Relaxed point defects in InSnO2 (R-3m)

Each is one defect in a periodic cell, named by the atoms that it adds and removes. Nearby atoms may have rearranged, and its site needn't be the most stable one. Unless it was free, the lattice is the bulk crystal's, which may come from another functional.

One Sn vacancy (In12O24Sn11), relaxed in r2SCAN:
47
Lattice="9.8377 5.6798 0 3.2792 7.573 -6.7814 -11.4773 -6.6264 13.5629" pbc="T T T"
Sn 4.943 6.585 -3.391
Sn 9.839 9.465 -3.391
O -0.021 3.794 -1.108
O 3.289 3.808 -1.095
O 4.947 6.607 -1.13
O 8.195 6.637 -1.118
In 1.636 2.821 -0.023
In 4.921 2.841 0.003
In 3.283 5.698 0.023
In 6.57 5.68 -0.005
In 8.186 8.519 0.005
O -0.028 1.913 1.13
O 3.298 1.904 1.137
O 1.63 4.712 1.095
O 4.94 4.725 1.108
O 8.225 4.749 1.086
O 6.562 7.563 1.118
Sn -1.6 -0.924 3.408
Sn -3.385 1.867 3.396
Sn -0.024 1.935 3.391
Sn 3.239 1.87 3.373
Sn 4.918 4.735 3.391
Sn 1.715 4.812 3.385
O -1.659 -0.958 5.645
O -4.923 -0.969 5.673
O -3.256 1.891 5.687
O -0.003 1.928 5.652
O 3.252 1.878 5.695
O 1.647 4.725 5.664
In -3.282 -1.895 6.779
In -1.622 0.941 6.805
In 1.612 0.93 6.802
In -4.937 0.953 6.758
In 0.006 3.796 6.777
In 3.273 3.777 6.786
O -0.007 -0.004 7.808
O -4.923 -2.842 7.892
O -6.555 -0.034 7.911
O -3.302 0.002 7.876
O 1.632 2.848 7.899
O -1.636 2.862 7.89
Sn -8.274 -2.918 10.178
Sn -4.919 -2.84 10.172
Sn -3.173 0.026 10.166
O -9.831 -5.676 12.536
O -4.915 -2.838 12.452
In -11.449 -6.61 13.542
